Relaxed structures: Fddd Ag2SO4(111) on R-3m LaCuO2(11-20)

2 cells of Ag2SO4(111) on 2 of LaCuO2(11-20), with [10-1] along [1-100]; the film is strained by −1.4% and −4.4% in the plane and +5.1% along its normal. The learned potential PET-MAD placed the film on the substrate, for up to three pairs of terminations. DFT then relaxed up to 6 Å on each side of the interface, with the rest of the substrate held and the rest of the film rigid, and the same atoms of each slab alone.

The interface (32 Ag, 20 Cu, 20 La, 104 O and 16 S atoms), relaxed in r2SCAN+rVV10:
192
Lattice="-2.4254 6.178 0 -9.6824 -6.178 0 0 0 50.4" pbc="T T F"
La -10.89 -3.089 6.816
La -7.261 3.089 6.816
O -10.656 -0.858 6.902
O -4.602 -0.858 6.902
O -7.516 0.851 6.909
O -1.462 0.851 6.909
Cu -9.087 -0.001 6.967
Cu -3.033 -0.001 6.967
O -9.556 -3.694 8.612
Cu -7.867 -3.094 8.64
O -6.179 -2.49 8.608
La -6.062 -0.003 8.561
La -0.008 -0.003 8.561
O -5.927 2.484 8.612
Cu -4.239 3.084 8.64
O -2.551 3.688 8.608
O -10.765 -0.662 10.54
O -4.711 -0.662 10.54
Cu -9.083 0 10.536
Cu -3.029 0 10.536
O -7.401 0.663 10.545
O -1.347 0.663 10.545
La -10.892 -3.088 10.571
La -7.263 3.09 10.571
O -9.543 -3.747 12.449
Cu -7.868 -3.089 12.449
O -6.193 -2.431 12.449
La -6.054 0 12.449
La 0 0 12.449
O -5.915 2.431 12.449
Cu -4.24 3.089 12.449
O -2.565 3.746 12.449
La -4.841 -3.089 14.365
O -10.756 -0.658 14.365
O -4.702 -0.658 14.365
Cu -9.081 0 14.365
Cu -3.027 0 14.365
O -7.406 0.658 14.365
O -1.352 0.657 14.365
La -1.213 3.089 14.365
O -9.543 -3.747 16.281
Cu -7.868 -3.089 16.281
O -6.193 -2.431 16.281
La -6.054 0 16.281
La 0 0 16.281
O -5.915 2.432 16.281
Cu -4.24 3.089 16.281
O -2.565 3.746 16.281
La -4.841 -3.089 18.197
O -10.756 -0.658 18.197
O -4.702 -0.658 18.197
Cu -9.081 0 18.197
Cu -3.027 0 18.197
O -7.406 0.658 18.197
O -1.352 0.657 18.197
La -1.213 3.089 18.197
La -9.679 -6.159 20.123
O -9.568 -3.729 20.134
Cu -7.896 -3.076 20.114
O -6.222 -2.433 20.076
La -6.046 -0.017 20.142
O -5.897 2.407 20.074
Cu -4.244 3.1 20.093
O -2.585 3.778 20.102
La -7.272 3.044 21.972
La -1.268 3.107 22.038
O -4.685 -0.66 22.1
O -10.756 -0.605 22.08
Cu -9.061 -0.019 22.057
Cu -3.006 -0.044 22.106
O -7.37 0.562 22.104
O -1.351 0.645 22.087
O -6.301 -2.353 23.662
O -5.845 2.278 23.666
Cu -4.386 3.262 23.741
O -2.764 3.963 23.744
O -9.521 -3.795 23.781
Cu -7.883 -3.131 23.774
La -9.627 -6.11 23.944
La -6.008 -0.042 24.028
Ag -7.626 2.633 25.189
O -8.14 -0.601 25.331
Ag -1.743 2.811 25.39
O -10.502 -0.997 25.68
Ag -2.945 -1.491 25.768
O -3.625 0.772 25.851
Ag -7.738 -4.051 26.133
S -9.168 -0.901 26.336
O -5.903 1.427 26.321
O -10.073 -4.961 26.416
O -5.402 -1.377 26.5
O -4.056 3 26.722
S -4.486 1.574 26.767
O -8.907 -2.163 27.069
O -9.226 0.207 27.33
O -5.968 -3.395 27.729
S -5.425 -2.009 27.841
S -0.551 0.941 27.88
O -0.938 -0.476 28.06
Ag -1.963 3.967 28.073
O -4.419 1.104 28.168
O -4.048 -2.055 28.383
Ag -7.16 0.903 28.383
O -1.625 1.787 28.454
O -8.965 -4.931 28.583
O -6.335 -1.269 28.755
Ag -8.185 -2.877 29.401
Ag -3.097 -0.186 29.586
Ag -9.62 -0.162 29.681
Ag -4.739 2.958 29.72
O -11.244 -2.007 30.601
O -6.392 1.081 30.625
O -8.705 1.848 30.854
O -3.863 4.937 30.854
Ag -10.423 -4.077 31.049
Ag -5.582 -0.988 31.049
O -8.188 -1.461 31.261
O -3.347 1.628 31.261
O -11.666 0.208 31.379
S -7.337 1.906 31.426
O -6.824 3.297 31.379
S -2.496 4.995 31.426
O -8.742 -3.342 32.707
S -8.238 -1.949 32.658
O -3.901 -0.253 32.707
S -3.396 1.14 32.658
O -7.386 1.418 32.824
O -2.544 4.507 32.824
Ag -9.987 0.945 33.041
Ag -5.145 4.034 33.041
O -6.87 -1.889 33.228
O -2.028 1.2 33.228
O -9.165 -1.118 33.463
O -4.324 1.971 33.463
Ag -10.849 -2.953 34.283
Ag -6.008 0.136 34.283
Ag -5.754 -3.361 34.7
Ag -0.913 -0.272 34.7
O -9.87 0.977 35.526
O -5.029 4.066 35.526
O -9.741 -4.427 35.755
O -4.9 -1.338 35.755
Ag -9.044 -1.085 35.95
Ag -4.203 2.004 35.95
O -6.809 1.531 36.162
O -1.967 4.619 36.162
S -8.373 -4.369 36.327
O -7.861 -2.978 36.28
S -3.532 -1.28 36.327
O -3.02 0.111 36.28
O -7.362 -0.351 37.608
S -6.858 1.043 37.559
O -2.521 2.738 37.608
S -2.017 4.132 37.559
O -8.422 -4.857 37.725
O -3.581 -1.769 37.725
Ag -6.182 -2.241 37.943
Ag -1.341 0.848 37.943
O -10.331 -1.986 38.129
O -5.49 1.103 38.129
O -7.785 1.874 38.364
O -2.944 4.963 38.364
Ag -9.554 0.045 39.265
Ag -4.713 3.134 39.265
Ag -9.164 -3.625 39.634
Ag -4.322 -0.536 39.634
O -8.304 -1.575 40.426
O -3.463 1.514 40.426
O -6 -2.343 40.459
O -1.159 0.746 40.459
Ag -7.659 1.76 40.843
Ag -2.818 4.849 40.843
O -6.473 -0.102 41.075
O -1.632 2.987 41.075
S -7.011 -1.489 41.15
S -2.169 1.6 41.15
O -10.128 1.257 41.372
O -5.287 4.346 41.372
O -7.201 -1.9 42.549
O -2.36 1.189 42.549
O -10.651 -0.804 42.571
O -5.81 2.285 42.571
Ag -9.512 -2.77 42.741
Ag -4.671 0.318 42.741
S -10.269 0.625 42.717
S -5.428 3.714 42.717
O -8.961 -4.866 43.451
Ag -5.719 -3.449 43.547
O -4.12 -1.777 43.451
Ag -0.878 -0.36 43.547
O -9.015 0.72 43.48
O -4.173 3.809 43.48

The strained slab of Fddd Ag2SO4(111) alone (32 Ag, 64 O and 16 S atoms), relaxed in r2SCAN+rVV10:
112
Lattice="-2.4254 6.178 0 -9.6824 -6.178 0 0 0 32" pbc="T T F"
Ag -6.78 0.039 6.967
Ag -1.939 3.128 6.967
O -8.404 -1.646 7.131
O -10.766 -1.019 7.074
O -3.562 1.443 7.13
O -5.924 2.07 7.073
Ag -7.778 -3.696 7.833
S -9.513 -0.924 7.84
Ag -2.937 -0.607 7.833
S -4.672 2.165 7.84
O -9.1 0.501 7.947
O -4.259 3.591 7.946
O -10.12 -4.535 7.986
O -5.279 -1.446 7.986
O -9.676 -1.503 9.209
O -4.834 1.586 9.208
O -5.848 -3.374 9.354
S -5.415 -1.957 9.359
O -1.007 -0.285 9.354
S -0.574 1.132 9.359
Ag -7.216 0.881 9.717
Ag -2.375 3.97 9.717
O -8.953 -4.902 10.066
O -4.111 -1.813 10.066
O -6.473 -1.207 10.116
O -1.632 1.882 10.116
Ag -8.177 -2.878 10.9
Ag -3.335 0.211 10.9
Ag -9.648 -0.032 11.174
Ag -4.807 3.057 11.174
O -11.342 -1.903 12.075
O -6.501 1.186 12.075
O -8.807 1.954 12.315
O -3.966 5.043 12.315
Ag -10.526 -3.971 12.51
Ag -5.685 -0.882 12.51
O -8.291 -1.355 12.722
O -3.45 1.734 12.722
O -9.343 -5.864 12.84
O -4.502 -2.775 12.84
S -7.44 2.012 12.887
S -2.599 5.101 12.887
S -8.34 -1.843 14.119
S -3.499 1.246 14.119
O -8.845 -3.236 14.168
O -4.003 -0.147 14.168
O -7.488 1.524 14.285
O -2.647 4.613 14.285
Ag -10.089 1.051 14.502
Ag -5.248 4.14 14.502
O -6.972 -1.783 14.689
O -2.131 1.306 14.689
O -9.268 -1.012 14.924
O -4.426 2.077 14.924
Ag -10.952 -2.847 15.745
Ag -6.111 0.242 15.745
Ag -5.857 -3.255 16.161
Ag -1.016 -0.166 16.161
O -9.973 1.083 16.987
O -5.131 4.172 16.987
O -9.844 -4.321 17.216
O -5.002 -1.232 17.216
Ag -9.147 -0.979 17.412
Ag -4.305 2.11 17.412
O -6.911 1.637 17.623
O -2.07 4.725 17.623
O -7.963 -2.872 17.741
O -3.122 0.217 17.741
S -8.476 -4.263 17.788
S -3.635 -1.174 17.788
S -6.961 1.149 19.021
S -2.12 4.238 19.021
O -7.465 -0.245 19.07
O -2.624 2.844 19.07
O -8.525 -4.752 19.186
O -3.683 -1.663 19.186
Ag -6.284 -2.135 19.404
Ag -1.443 0.954 19.404
O -10.434 -1.88 19.59
O -5.593 1.209 19.59
O -7.888 1.98 19.825
O -3.047 5.069 19.825
Ag -9.657 0.151 20.726
Ag -4.816 3.24 20.726
Ag -9.266 -3.519 21.095
Ag -4.425 -0.43 21.095
O -6.103 -2.237 21.92
O -8.407 -1.469 21.887
O -1.261 0.852 21.92
O -3.566 1.62 21.887
Ag -7.762 1.866 22.304
Ag -2.92 4.955 22.304
O -6.576 0.004 22.536
O -1.735 3.093 22.536
S -7.113 -1.383 22.611
S -2.272 1.706 22.611
O -7.805 -4.815 22.834
O -2.964 -1.726 22.834
O -7.304 -1.794 24.01
O -10.754 -0.698 24.032
O -2.462 1.295 24.01
O -5.913 2.391 24.032
Ag -9.615 -2.664 24.202
Ag -4.774 0.424 24.202
S -10.372 0.731 24.178
S -5.53 3.82 24.178
O -9.064 -4.76 24.912
O -4.223 -1.671 24.912
O -9.117 0.826 24.941
O -4.276 3.915 24.941
Ag -5.822 -3.343 25.008
Ag -0.981 -0.254 25.008
